Relaxed structures from a DFT study of the reaction O-H* + SiMe3(NMe2) → O-SiMe3* + HNMe2 (first ligand exchange) on hydroxylated α-Al2O3(0001), with 5.1 terminal OH and 5.1 bridging OH per nm²

They can include metastable forms and reference structures, such as a clean host or a free molecule. Learned potentials proposed many of the starting structures, and made any amorphous part.

A slab (Al56C3H36O98Si), relaxed in r2SCAN+rVV10 with the first 56 atoms held:
194
Lattice="12.5758 0 0 -6.2879 10.891 0 0 0 30" pbc="T T F"
H 12.078 0.426 6
H 7.579 1.984 6.002
H 3.086 3.545 6.004
H -1.402 5.098 6.001
H 6.686 6.653 6.001
H 2.189 8.203 6
H -2.3 9.76 6
O 7.993 1.371 6.608
O 3.509 2.935 6.607
O -0.982 4.489 6.608
O 7.103 6.043 6.608
O 2.608 7.594 6.608
O -1.886 9.149 6.608
O 6.199 10.703 6.608
H 1.772 1.181 8.071
H 9.855 2.739 8.071
H 5.36 4.297 8.069
H 0.868 5.855 8.068
H -3.622 7.409 8.069
H 4.464 8.963 8.069
H -0.028 10.52 8.068
Al 7.934 1.521 8.303
Al 3.443 3.078 8.303
Al -1.048 4.633 8.303
Al 7.036 6.189 8.303
Al 2.545 7.744 8.303
Al -1.947 9.3 8.302
Al 6.138 10.855 8.303
O 1.209 1.086 8.858
O 9.293 2.642 8.858
O 4.803 4.198 8.859
O 0.311 5.755 8.858
O -4.18 7.31 8.858
O 3.904 8.866 8.857
O -0.588 10.422 8.857
O 10.981 0.625 9.012
O 3.784 1.529 9.037
O 6.489 2.181 9.012
O -0.707 3.085 9.038
O 1.997 3.737 9.011
O 7.378 4.64 9.038
O -2.493 5.293 9.012
O 2.887 6.196 9.038
O 5.591 6.848 9.012
O -1.605 7.752 9.038
O 1.1 8.405 9.012
O 6.479 9.307 9.038
O -3.392 9.96 9.012
O 1.988 10.864 9.038
Al 5.336 1.127 9.858
Al 0.844 2.683 9.858
Al 8.929 4.239 9.858
Al 4.438 5.794 9.858
Al -0.054 7.351 9.858
Al -4.545 8.906 9.858
Al 3.539 10.462 9.858
Al 2.732 0.521 10.203
Al 10.817 2.076 10.203
Al 6.325 3.632 10.202
Al 1.834 5.188 10.202
Al -2.658 6.744 10.202
Al 5.427 8.3 10.203
Al 0.936 9.855 10.202
O 4.305 0.079 11.097
O 6.745 0.547 11.127
O 9.608 0.963 11.14
O -0.187 1.635 11.099
O 2.254 2.104 11.128
O 5.116 2.52 11.139
O 7.898 3.191 11.097
O 10.339 3.659 11.127
O 0.624 4.075 11.14
O 3.406 4.747 11.098
O 5.847 5.216 11.129
O 8.709 5.632 11.139
O -1.085 6.303 11.097
O 1.357 6.772 11.128
O 4.218 7.187 11.141
O 6.999 7.859 11.098
O -3.136 8.328 11.128
O -0.273 8.744 11.14
O 2.509 9.414 11.098
O 4.95 9.884 11.13
O -4.765 10.299 11.142
Al 12.561 0.005 11.958
Al 8.068 1.56 11.952
Al 3.578 3.116 11.953
Al -0.914 4.673 11.952
Al 7.171 6.228 11.954
Al 2.68 7.784 11.955
Al -1.812 9.339 11.954
Al 5.405 1.03 12.461
Al 0.913 2.587 12.462
Al 8.998 4.142 12.459
Al 4.508 5.698 12.463
Al 0.017 7.254 12.46
Al -4.477 8.812 12.462
Al 3.61 10.366 12.463
O 8.359 0.069 13.275
O 11.22 0.489 13.293
O 1.084 0.957 13.322
O 3.866 1.625 13.274
O 6.729 2.041 13.284
O 9.171 2.512 13.317
O -0.626 3.182 13.277
O 2.237 3.6 13.287
O 4.68 4.067 13.319
O 7.461 4.739 13.274
O -2.253 5.155 13.282
O 0.189 5.624 13.318
O 2.97 6.294 13.279
O 5.831 6.712 13.29
O 8.273 7.181 13.317
O -1.521 7.852 13.273
O 1.34 8.266 13.289
O 3.783 8.735 13.322
O 6.561 9.407 13.28
O -3.151 9.823 13.29
O -0.709 10.29 13.32
Al 2.658 0.514 14.219
Al 10.74 2.074 14.22
Al 6.253 3.624 14.221
Al 1.759 5.182 14.221
Al -2.73 6.739 14.211
Al 5.354 8.295 14.224
Al 0.863 9.848 14.219
Al 8.138 1.462 14.549
Al 3.647 3.02 14.551
Al -0.848 4.578 14.55
Al 7.242 6.133 14.552
Al 2.751 7.687 14.555
Al -1.74 9.245 14.554
Al -6.235 10.803 14.56
O 6.986 0.41 15.403
O 9.688 1.061 15.38
O 2.493 1.967 15.4
O 5.194 2.613 15.377
O -2.002 3.531 15.409
O 0.701 4.173 15.376
O 6.089 5.081 15.404
O 8.796 5.728 15.373
O 1.598 6.637 15.41
O 4.3 7.281 15.386
O -2.893 8.191 15.404
O -0.191 8.836 15.383
O 5.189 9.75 15.412
O -4.683 10.393 15.382
O 7.762 3.054 15.543
O -1.212 6.176 15.548
O -0.309 1.509 15.58
O 3.279 4.611 15.563
O 6.877 7.727 15.566
O 2.383 9.284 15.559
O -2.105 10.839 15.569
Al 5.544 1.072 16.118
Al 1.055 2.633 16.118
Al 9.115 4.173 16.109
Al 4.642 5.73 16.117
Al 0.148 7.287 16.116
Al -4.337 8.846 16.118
Al 3.74 10.405 16.12
H -1.779 6.089 16.331
H 1.827 9.187 16.35
H 11.695 1.42 16.361
H 7.235 2.946 16.353
H 2.735 4.499 16.362
H 6.326 7.617 16.359
H -2.665 10.735 16.356
O 5.509 1.232 17.813
O 1.061 2.833 17.808
O 8.958 4.197 17.781
O 4.586 5.855 17.814
O 0.049 7.389 17.814
O -4.385 8.98 17.815
O 3.649 10.534 17.815
H 5.934 0.619 18.412
H 1.449 2.212 18.422
H 4.968 5.207 18.405
H 0.515 6.801 18.406
H -3.901 8.409 18.411
H 4.079 9.935 18.424
H -1.051 3.228 19.238
H 10.324 1.94 19.364
Si 9.226 4.142 19.39
H -2.064 6.278 19.382
C 10.597 2.932 19.736
H 7.281 2.665 19.806
H -3.761 6.535 19.827
C -2.902 5.869 19.955
H 6.857 4.355 20.084
C 7.643 3.607 20.223
H 10.804 2.845 20.806
H -2.625 5.898 21.012
H 7.777 3.469 21.299

A slab (Al56C3H36O98Si), relaxed in r2SCAN+rVV10 with the first 56 atoms held:
194
Lattice="12.5758 0 0 -6.2879 10.891 0 0 0 30" pbc="T T F"
H 12.078 0.426 6
H 7.579 1.984 6.002
H 3.086 3.545 6.004
H -1.402 5.098 6.001
H 6.686 6.653 6.001
H 2.189 8.203 6
H -2.3 9.76 6
O 7.993 1.371 6.608
O 3.509 2.935 6.607
O -0.982 4.489 6.608
O 7.103 6.043 6.608
O 2.608 7.594 6.608
O -1.886 9.149 6.608
O 6.199 10.703 6.608
H 1.772 1.181 8.071
H 9.855 2.739 8.071
H 5.36 4.297 8.069
H 0.868 5.855 8.068
H -3.622 7.409 8.069
H 4.464 8.963 8.069
H -0.028 10.52 8.068
Al 7.934 1.521 8.303
Al 3.443 3.078 8.303
Al -1.048 4.633 8.303
Al 7.036 6.189 8.303
Al 2.545 7.744 8.303
Al -1.947 9.3 8.302
Al 6.138 10.855 8.303
O 1.209 1.086 8.858
O 9.293 2.642 8.858
O 4.803 4.198 8.859
O 0.311 5.755 8.858
O -4.18 7.31 8.858
O 3.904 8.866 8.857
O -0.588 10.422 8.857
O 10.981 0.625 9.012
O 3.784 1.529 9.037
O 6.489 2.181 9.012
O -0.707 3.085 9.038
O 1.997 3.737 9.011
O 7.378 4.64 9.038
O -2.493 5.293 9.012
O 2.887 6.196 9.038
O 5.591 6.848 9.012
O -1.605 7.752 9.038
O 1.1 8.405 9.012
O 6.479 9.307 9.038
O -3.392 9.96 9.012
O 1.988 10.864 9.038
Al 5.336 1.127 9.858
Al 0.844 2.683 9.858
Al 8.929 4.239 9.858
Al 4.438 5.794 9.858
Al -0.054 7.351 9.858
Al -4.545 8.906 9.858
Al 3.539 10.462 9.858
Al 2.733 0.522 10.203
Al 10.813 2.076 10.2
Al 6.325 3.632 10.207
Al 1.837 5.187 10.203
Al -2.659 6.745 10.201
Al 5.427 8.297 10.204
Al 0.935 9.858 10.202
O 4.301 0.081 11.1
O 6.743 0.546 11.124
O 9.604 0.96 11.133
O -0.186 1.636 11.095
O 2.256 2.107 11.13
O 5.112 2.52 11.139
O 7.895 3.195 11.098
O 10.339 3.665 11.119
O 0.625 4.078 11.137
O 3.408 4.747 11.105
O 5.847 5.216 11.133
O 8.708 5.635 11.142
O -1.088 6.305 11.099
O 1.356 6.772 11.13
O 4.22 7.187 11.141
O 7.001 7.857 11.104
O -3.134 8.329 11.132
O -0.275 8.742 11.142
O 2.506 9.412 11.097
O 4.949 9.88 11.125
O -4.765 10.299 11.14
Al 12.558 0.003 11.945
Al -0.917 4.671 11.94
Al 8.065 1.559 11.966
Al 3.586 3.117 11.965
Al 7.17 6.222 11.963
Al 2.684 7.781 11.951
Al -1.812 9.345 11.956
Al 5.405 1.04 12.464
Al 0.92 2.585 12.455
Al 8.983 4.141 12.454
Al 4.515 5.682 12.477
Al 0.014 7.261 12.459
Al -4.474 8.812 12.462
Al 3.599 10.37 12.454
O 8.361 0.078 13.278
O 11.223 0.481 13.273
O 1.092 0.956 13.319
O 3.86 1.632 13.283
O 6.715 2.034 13.283
O 9.193 2.503 13.271
O -0.62 3.186 13.264
O 2.233 3.603 13.289
O 7.462 4.762 13.29
O -2.267 5.154 13.295
O 0.186 5.628 13.315
O 2.969 6.3 13.281
O 5.827 6.72 13.298
O 8.275 7.189 13.34
O -1.523 7.854 13.283
O 1.337 8.271 13.293
O 3.777 8.741 13.319
O 6.563 9.406 13.277
O -3.155 9.824 13.296
O -0.712 10.29 13.315
O 4.695 4.067 13.352
Al 2.665 0.522 14.231
Al 10.739 2.059 14.178
Al 1.759 5.188 14.209
Al -2.732 6.746 14.22
Al 5.345 8.303 14.212
Al 0.863 9.87 14.208
Al 6.302 3.597 14.347
Al -0.849 4.58 14.528
Al -6.229 10.798 14.539
Al 8.117 1.514 14.577
Al 3.644 3.028 14.557
Al 7.224 6.145 14.559
Al 2.738 7.701 14.551
Al -1.738 9.261 14.556
O 6.991 0.399 15.411
O 9.692 1.076 15.37
O 2.472 1.988 15.425
O 5.144 2.629 15.435
O -1.988 3.519 15.391
O 0.691 4.188 15.385
O 8.778 5.734 15.435
O 1.589 6.645 15.413
O 4.289 7.308 15.389
O -2.884 8.2 15.423
O -0.19 8.843 15.392
O 5.187 9.759 15.406
O -4.686 10.403 15.392
O -0.324 1.499 15.52
O 7.727 3.046 15.451
O 3.251 4.635 15.539
O 6.075 5.127 15.457
O -1.229 6.173 15.532
O -2.097 10.869 15.54
O 6.875 7.751 15.565
O 2.386 9.293 15.567
Al 9.019 4.072 15.903
Al 5.584 1.107 16.14
Al 1.008 2.628 16.094
Al 4.598 5.753 16.111
Al 0.129 7.284 16.104
Al -4.336 8.857 16.117
Al 3.736 10.423 16.1
H 11.697 1.384 16.308
H 2.682 4.561 16.321
H -1.812 6.065 16.299
H 6.304 7.649 16.342
H 1.783 9.222 16.324
H -2.625 10.778 16.348
H 10.372 3.575 17.707
O 9.487 3.973 17.704
O 5.409 1.014 17.848
O 0.735 2.73 17.79
O 4.4 5.87 17.81
O -0.005 7.311 17.815
O -4.404 8.904 17.829
O 3.719 10.605 17.807
H 6.67 4.527 18.043
H 5.81 0.288 18.327
H 1.098 2.088 18.401
H 4.678 5.176 18.405
H 0.58 6.78 18.354
H -3.693 8.557 18.366
H 4.152 9.964 18.372
H 6.636 2.854 18.608
C 6.929 3.871 18.88
Si 8.72 4.055 19.262
H 8.574 6.498 19.343
H 9.374 1.722 19.654
H 6.333 4.181 19.744
H -2.385 5.966 19.837
C 9.124 5.744 19.912
C 9.499 2.663 20.198
H 10.57 2.831 20.344
H 8.831 5.845 20.96
H 9.046 2.55 21.185

A slab (Al56C3H36O98Si), relaxed in r2SCAN+rVV10 with the first 56 atoms held:
194
Lattice="12.5758 0 0 -6.2879 10.891 0 0 0 30" pbc="T T F"
H 12.078 0.426 6
H 7.579 1.984 6.002
H 3.086 3.545 6.004
H -1.402 5.098 6.001
H 6.686 6.653 6.001
H 2.189 8.203 6
H -2.3 9.76 6
O 7.993 1.371 6.608
O 3.509 2.935 6.607
O -0.982 4.489 6.608
O 7.103 6.043 6.608
O 2.608 7.594 6.608
O -1.886 9.149 6.608
O 6.199 10.703 6.608
H 1.772 1.181 8.071
H 9.855 2.739 8.071
H 5.36 4.297 8.069
H 0.868 5.855 8.068
H -3.622 7.409 8.069
H 4.464 8.963 8.069
H -0.028 10.52 8.068
Al 7.934 1.521 8.303
Al 3.443 3.078 8.303
Al -1.048 4.633 8.303
Al 7.036 6.189 8.303
Al 2.545 7.744 8.303
Al -1.947 9.3 8.302
Al 6.138 10.855 8.303
O 1.209 1.086 8.858
O 9.293 2.642 8.858
O 4.803 4.198 8.859
O 0.311 5.755 8.858
O -4.18 7.31 8.858
O 3.904 8.866 8.857
O -0.588 10.422 8.857
O 10.981 0.625 9.012
O 3.784 1.529 9.037
O 6.489 2.181 9.012
O -0.707 3.085 9.038
O 1.997 3.737 9.011
O 7.378 4.64 9.038
O -2.493 5.293 9.012
O 2.887 6.196 9.038
O 5.591 6.848 9.012
O -1.605 7.752 9.038
O 1.1 8.405 9.012
O 6.479 9.307 9.038
O -3.392 9.96 9.012
O 1.988 10.864 9.038
Al 5.336 1.127 9.858
Al 0.844 2.683 9.858
Al 8.929 4.239 9.858
Al 4.438 5.794 9.858
Al -0.054 7.351 9.858
Al -4.545 8.906 9.858
Al 3.539 10.462 9.858
Al 2.732 0.52 10.203
Al 10.817 2.076 10.202
Al 6.325 3.633 10.202
Al 1.834 5.188 10.202
Al -2.658 6.744 10.202
Al 5.427 8.3 10.203
Al 0.936 9.856 10.202
O 4.305 0.078 11.098
O 6.745 0.547 11.127
O 9.608 0.963 11.14
O -0.187 1.635 11.097
O 2.254 2.104 11.127
O 5.116 2.52 11.139
O 7.897 3.191 11.097
O 10.338 3.66 11.126
O 0.624 4.076 11.139
O 3.406 4.747 11.098
O 5.848 5.216 11.129
O 8.708 5.632 11.14
O -1.085 6.304 11.097
O 1.357 6.772 11.128
O 4.218 7.187 11.141
O 6.999 7.859 11.099
O -3.135 8.328 11.129
O -0.273 8.744 11.141
O 2.509 9.414 11.098
O 4.95 9.884 11.13
O -4.765 10.299 11.141
Al 12.561 0.005 11.956
Al 8.068 1.56 11.953
Al 3.578 3.116 11.953
Al -0.914 4.673 11.951
Al 7.171 6.228 11.956
Al 2.68 7.783 11.955
Al -1.812 9.339 11.956
Al 5.406 1.03 12.461
Al 0.914 2.587 12.461
Al 8.998 4.142 12.46
Al 4.508 5.698 12.463
Al 0.016 7.255 12.461
Al -4.476 8.811 12.463
Al 3.61 10.366 12.462
O 8.359 0.069 13.275
O 11.221 0.489 13.291
O 1.085 0.957 13.319
O 3.866 1.625 13.272
O 6.729 2.041 13.285
O 9.171 2.511 13.317
O -0.626 3.182 13.273
O 2.238 3.6 13.285
O 4.681 4.068 13.318
O 7.461 4.738 13.279
O -2.254 5.155 13.282
O 0.189 5.624 13.316
O 2.97 6.294 13.279
O 5.832 6.712 13.291
O 8.273 7.18 13.321
O -1.522 7.852 13.276
O 1.34 8.266 13.29
O 3.783 8.735 13.321
O 6.562 9.407 13.278
O -3.151 9.823 13.29
O -0.71 10.29 13.322
Al 2.658 0.515 14.217
Al 10.741 2.073 14.218
Al 6.252 3.624 14.223
Al 1.759 5.182 14.22
Al -2.73 6.738 14.215
Al 5.354 8.295 14.222
Al 0.862 9.848 14.22
Al 8.138 1.461 14.549
Al 3.646 3.02 14.549
Al -0.846 4.577 14.547
Al 7.242 6.132 14.557
Al 2.751 7.689 14.556
Al -1.741 9.245 14.558
Al -6.234 10.803 14.557
O 6.985 0.411 15.406
O 9.69 1.06 15.378
O 2.492 1.967 15.398
O 5.192 2.614 15.374
O -1.999 3.529 15.402
O 0.702 4.173 15.373
O 6.087 5.081 15.41
O 8.796 5.724 15.381
O 1.598 6.638 15.411
O 4.301 7.283 15.385
O -2.895 8.191 15.408
O -0.191 8.836 15.386
O 5.19 9.749 15.41
O -4.683 10.395 15.377
O 7.763 3.053 15.547
O -1.213 6.175 15.543
O -0.308 1.508 15.577
O 3.278 4.611 15.561
O 6.879 7.727 15.569
O 2.384 9.285 15.559
O -2.104 10.839 15.573
Al 5.543 1.074 16.119
Al 1.055 2.632 16.117
Al 9.122 4.166 16.109
Al 4.637 5.731 16.118
Al 0.146 7.285 16.116
Al -4.338 8.852 16.121
Al 3.743 10.406 16.119
H -1.772 6.083 16.331
H 1.827 9.19 16.349
H 11.694 1.42 16.357
H 7.24 2.936 16.358
H 2.731 4.5 16.358
H 6.319 7.626 16.356
H -2.666 10.737 16.359
O 5.5 1.259 17.811
O 1.061 2.836 17.806
O 9.005 4.154 17.784
O 4.561 5.868 17.814
O 0.028 7.369 17.815
O -4.395 9.018 17.812
O 3.665 10.535 17.815
H 5.932 0.675 18.432
H 1.442 2.214 18.425
H 4.899 5.21 18.421
H 0.496 6.781 18.406
H -3.987 8.42 18.439
H 4.095 9.927 18.415
H -2.754 6.717 19.27
H -0.931 4.195 19.419
Si 9.165 4.337 19.394
H 8.054 6.543 19.415
H 10.91 2.624 19.702
C -3.558 6.166 19.771
C -1.751 3.689 19.934
H 6.813 3.69 19.875
H 7.904 2.314 20.004
C 7.799 3.379 20.228
H -3.489 6.383 20.839
H -1.6 3.811 21.01
H 7.819 3.495 21.314

A slab (Al56C3H36O98Si), relaxed in r2SCAN+rVV10 with the first 56 atoms held:
194
Lattice="12.5758 0 0 -6.2879 10.891 0 0 0 30" pbc="T T F"
H 12.078 0.426 6.001
H 7.579 1.984 6.002
H 3.086 3.545 6.004
H -1.402 5.098 6.001
H 6.686 6.653 6.001
H 2.189 8.203 6
H -2.3 9.76 6
O 7.993 1.37 6.608
O 3.509 2.935 6.608
O -0.982 4.489 6.608
O 7.103 6.042 6.608
O 2.608 7.594 6.608
O -1.886 9.149 6.608
O 6.199 10.703 6.608
H 1.772 1.181 8.071
H 9.855 2.739 8.071
H 5.36 4.297 8.069
H 0.868 5.855 8.068
H -3.622 7.409 8.068
H 4.464 8.963 8.068
H -0.028 10.52 8.068
Al 7.934 1.521 8.303
Al 3.443 3.078 8.302
Al -1.048 4.634 8.303
Al 7.036 6.189 8.303
Al 2.545 7.744 8.302
Al -1.947 9.3 8.302
Al 6.138 10.856 8.303
O 1.209 1.086 8.858
O 9.294 2.642 8.858
O 4.803 4.198 8.859
O 0.311 5.755 8.858
O -4.18 7.31 8.858
O 3.904 8.866 8.857
O -0.588 10.422 8.856
O 10.981 0.625 9.012
O 3.784 1.529 9.038
O 6.489 2.181 9.012
O -0.707 3.085 9.038
O 1.997 3.737 9.012
O 7.378 4.64 9.038
O -2.493 5.293 9.012
O 2.887 6.196 9.038
O 5.591 6.848 9.012
O -1.605 7.752 9.038
O 1.1 8.405 9.012
O 6.479 9.307 9.038
O -3.392 9.96 9.012
O 1.988 10.864 9.038
Al 5.336 1.127 9.858
Al 0.844 2.683 9.858
Al 8.929 4.239 9.858
Al 4.438 5.794 9.858
Al -0.054 7.351 9.858
Al -4.545 8.906 9.858
Al 3.54 10.462 9.858
Al 2.732 0.52 10.203
Al 10.816 2.076 10.203
Al 6.325 3.632 10.202
Al 1.834 5.188 10.202
Al -2.658 6.744 10.202
Al 5.427 8.3 10.203
Al 0.936 9.856 10.202
O 4.305 0.079 11.098
O 6.745 0.547 11.127
O 9.607 0.964 11.14
O -0.187 1.635 11.099
O 2.254 2.104 11.129
O 5.115 2.52 11.14
O 7.897 3.191 11.097
O 10.338 3.66 11.127
O 0.624 4.076 11.14
O 3.406 4.747 11.098
O 5.848 5.216 11.129
O 8.709 5.632 11.139
O -1.085 6.303 11.097
O 1.357 6.772 11.128
O 4.218 7.187 11.141
O 6.999 7.859 11.098
O -3.136 8.328 11.128
O -0.273 8.744 11.14
O 2.509 9.414 11.098
O 4.95 9.884 11.13
O -4.766 10.299 11.141
Al 12.56 0.005 11.957
Al 8.069 1.56 11.953
Al 3.578 3.117 11.954
Al -0.914 4.672 11.952
Al 7.171 6.229 11.954
Al 2.68 7.783 11.955
Al -1.812 9.339 11.954
Al 5.405 1.03 12.462
Al 0.913 2.587 12.462
Al 8.997 4.142 12.46
Al 4.509 5.698 12.463
Al 0.017 7.254 12.46
Al -4.477 8.812 12.462
Al 3.61 10.366 12.462
O 8.359 0.069 13.275
O 11.22 0.489 13.292
O 1.085 0.957 13.321
O 3.866 1.625 13.275
O 6.728 2.041 13.285
O 9.171 2.511 13.317
O -0.626 3.182 13.276
O 2.238 3.6 13.287
O 4.68 4.067 13.32
O 7.46 4.739 13.275
O -2.253 5.156 13.282
O 0.189 5.624 13.318
O 2.97 6.294 13.278
O 5.831 6.713 13.29
O 8.272 7.181 13.317
O -1.522 7.852 13.273
O 1.34 8.266 13.288
O 3.783 8.735 13.321
O 6.561 9.407 13.279
O -3.152 9.823 13.288
O -0.709 10.29 13.32
Al 2.657 0.514 14.219
Al 10.74 2.073 14.22
Al 6.252 3.624 14.222
Al 1.759 5.182 14.22
Al -2.731 6.739 14.211
Al 5.354 8.295 14.223
Al 0.863 9.848 14.22
Al 8.138 1.462 14.55
Al 3.647 3.02 14.552
Al -0.847 4.577 14.55
Al 7.241 6.133 14.553
Al 2.751 7.688 14.554
Al -1.741 9.245 14.553
Al -6.236 10.803 14.557
O 6.985 0.411 15.405
O 9.688 1.06 15.381
O 2.492 1.968 15.403
O 5.194 2.614 15.381
O -2.002 3.531 15.408
O 0.702 4.173 15.376
O 6.088 5.082 15.406
O 8.796 5.728 15.371
O 1.598 6.637 15.409
O 4.3 7.283 15.384
O -2.893 8.191 15.402
O -0.192 8.837 15.383
O 5.189 9.75 15.41
O -4.685 10.393 15.381
O 7.763 3.056 15.543
O -1.212 6.175 15.548
O -0.311 1.508 15.575
O 3.279 4.613 15.563
O 6.878 7.728 15.568
O 2.382 9.284 15.557
O -2.108 10.837 15.566
Al 5.54 1.069 16.118
Al 1.052 2.631 16.118
Al 9.116 4.175 16.108
Al 4.641 5.733 16.117
Al 0.148 7.287 16.115
Al -4.335 8.848 16.118
Al 3.741 10.404 16.119
H -1.775 6.085 16.334
H 1.829 9.186 16.35
H 11.696 1.419 16.358
H 7.233 2.948 16.352
H 2.731 4.505 16.358
H 6.326 7.618 16.36
H -2.663 10.733 16.357
O 5.487 1.214 17.814
O 1.034 2.817 17.81
O 8.97 4.206 17.78
O 4.577 5.867 17.814
O 0.048 7.389 17.814
O -4.369 8.99 17.814
O 3.654 10.521 17.815
H 5.893 0.589 18.414
H 1.427 2.198 18.424
H 4.948 5.218 18.411
H 0.516 6.801 18.406
H -3.876 8.423 18.406
H 4.086 9.916 18.417
H -1.134 3.159 19.33
H 10.199 1.91 19.422
Si 9.175 4.15 19.396
H -2.039 6.239 19.432
H 7.133 2.776 19.713
C 10.489 2.895 19.799
H -3.743 6.558 19.803
H 6.806 4.484 20.019
C -2.914 5.863 19.971
C 7.538 3.685 20.166
H 10.656 2.809 20.876
H -2.682 5.89 21.039
H 7.623 3.515 21.242

A slab (Al56C3H36O98Si), relaxed in r2SCAN+rVV10 with the first 56 atoms held:
194
Lattice="12.5758 0 0 -6.2879 10.891 0 0 0 30" pbc="T T F"
H 12.078 0.426 6
H 7.579 1.984 6.002
H 3.086 3.545 6.004
H -1.402 5.098 6.001
H 6.686 6.653 6.001
H 2.189 8.203 6
H -2.3 9.76 6
O 7.993 1.371 6.608
O 3.509 2.935 6.607
O -0.982 4.489 6.608
O 7.103 6.043 6.608
O 2.608 7.594 6.608
O -1.886 9.149 6.608
O 6.199 10.703 6.608
H 1.772 1.181 8.071
H 9.855 2.739 8.071
H 5.36 4.297 8.069
H 0.868 5.855 8.068
H -3.622 7.409 8.069
H 4.464 8.963 8.069
H -0.028 10.52 8.068
Al 7.934 1.521 8.303
Al 3.443 3.078 8.303
Al -1.048 4.633 8.303
Al 7.036 6.189 8.303
Al 2.545 7.744 8.303
Al -1.947 9.3 8.302
Al 6.138 10.855 8.303
O 1.209 1.086 8.858
O 9.293 2.642 8.858
O 4.803 4.198 8.859
O 0.311 5.755 8.858
O -4.18 7.31 8.858
O 3.904 8.866 8.857
O -0.588 10.422 8.857
O 10.981 0.625 9.012
O 3.784 1.529 9.037
O 6.489 2.181 9.012
O -0.707 3.085 9.038
O 1.997 3.737 9.011
O 7.378 4.64 9.038
O -2.493 5.293 9.012
O 2.887 6.196 9.038
O 5.591 6.848 9.012
O -1.605 7.752 9.038
O 1.1 8.405 9.012
O 6.479 9.307 9.038
O -3.392 9.96 9.012
O 1.988 10.864 9.038
Al 5.336 1.127 9.858
Al 0.844 2.683 9.858
Al 8.929 4.239 9.858
Al 4.438 5.794 9.858
Al -0.054 7.351 9.858
Al -4.545 8.906 9.858
Al 3.539 10.462 9.858
Al 2.731 0.521 10.202
Al 10.817 2.077 10.204
Al 6.325 3.632 10.202
Al 1.834 5.188 10.202
Al -2.657 6.744 10.203
Al 5.427 8.3 10.203
Al 0.936 9.855 10.201
O 4.303 0.079 11.095
O 6.745 0.547 11.124
O 9.607 0.964 11.14
O -0.188 1.636 11.1
O 2.253 2.104 11.128
O 5.115 2.52 11.138
O 7.899 3.192 11.097
O 10.34 3.662 11.132
O 0.624 4.076 11.142
O 3.408 4.745 11.096
O 5.85 5.215 11.13
O 8.71 5.632 11.143
O -1.086 6.302 11.099
O 1.355 6.771 11.127
O 4.22 7.187 11.139
O 7 7.858 11.1
O -3.136 8.328 11.128
O -0.274 8.743 11.139
O 2.509 9.414 11.096
O 4.95 9.884 11.129
O -4.766 10.299 11.141
Al 8.067 1.56 11.95
Al 12.561 0.006 11.957
Al 3.578 3.115 11.953
Al -0.911 4.674 11.96
Al 7.171 6.227 11.957
Al 2.68 7.782 11.951
Al -1.812 9.341 11.951
Al 5.404 1.031 12.459
Al 0.912 2.588 12.463
Al 9 4.142 12.463
Al 4.511 5.696 12.462
Al 0.016 7.256 12.462
Al -4.478 8.811 12.461
Al 3.61 10.366 12.461
O 8.358 0.066 13.273
O 11.221 0.49 13.291
O 1.084 0.957 13.322
O 3.865 1.626 13.272
O 6.729 2.04 13.279
O 9.174 2.511 13.318
O -0.626 3.186 13.283
O 2.238 3.6 13.286
O 4.683 4.066 13.321
O 7.465 4.738 13.283
O -2.253 5.16 13.3
O 0.185 5.625 13.32
O 2.972 6.293 13.268
O 5.834 6.709 13.289
O 8.273 7.18 13.324
O -1.528 7.849 13.272
O 1.342 8.267 13.284
O 3.784 8.735 13.317
O 6.562 9.407 13.278
O -3.155 9.822 13.289
O -0.713 10.292 13.311
Al 2.656 0.515 14.218
Al 10.742 2.074 14.224
Al 6.254 3.619 14.226
Al 1.762 5.181 14.212
Al -2.733 6.744 14.214
Al 5.354 8.294 14.218
Al 0.858 9.847 14.22
Al 8.139 1.456 14.543
Al 2.755 7.688 14.547
Al -1.749 9.248 14.546
Al 3.647 3.019 14.552
Al -0.843 4.585 14.565
Al 7.243 6.13 14.559
Al 6.338 10.802 14.559
O 6.984 0.41 15.399
O 9.687 1.057 15.377
O 2.492 1.966 15.402
O 5.192 2.609 15.379
O -1.998 3.535 15.419
O 0.708 4.17 15.377
O 6.091 5.079 15.413
O 8.804 5.729 15.395
O 1.603 6.627 15.386
O 4.303 7.278 15.374
O -2.895 8.192 15.412
O -0.204 8.841 15.356
O 5.185 9.747 15.407
O -4.686 10.393 15.382
O 7.755 3.047 15.523
O -0.312 1.507 15.578
O 3.284 4.61 15.565
O -1.177 6.186 15.606
O 6.875 7.725 15.565
O 2.378 9.269 15.572
O -2.112 10.841 15.558
Al 5.542 1.065 16.117
Al 1.053 2.628 16.12
Al 9.105 4.154 16.102
Al 4.64 5.734 16.118
Al 0.19 7.323 16.115
Al -4.345 8.848 16.119
Al 3.734 10.4 16.121
H 11.697 1.408 16.363
H 7.257 2.931 16.351
H 2.728 4.505 16.355
H -1.782 6.106 16.36
H 6.312 7.628 16.351
H 1.856 9.127 16.384
H -2.665 10.741 16.351
O 5.476 1.186 17.814
O 1.043 2.811 17.815
O 8.866 4.052 17.772
O 4.563 5.901 17.81
O 0.381 7.674 17.773
O -4.434 8.977 17.815
O 3.672 10.542 17.814
H -2.52 6.795 18.324
H 5.942 0.585 18.394
H 1.481 2.203 18.41
H 4.981 5.307 18.433
H 0.848 7.105 18.384
H -4.006 8.406 18.45
H 4.079 9.927 18.422
H -1.257 5.639 18.764
C -2.218 6.058 19.079
H 7.077 6.141 19.197
Si 9.093 4.687 19.254
H 6.727 4.571 19.939
C 7.469 5.373 19.871
H 10.684 2.976 20.031
H -2.03 6.614 20.001
C 9.735 3.371 20.401
H 9.033 2.536 20.462
H 7.559 5.817 20.865
H 9.896 3.752 21.412
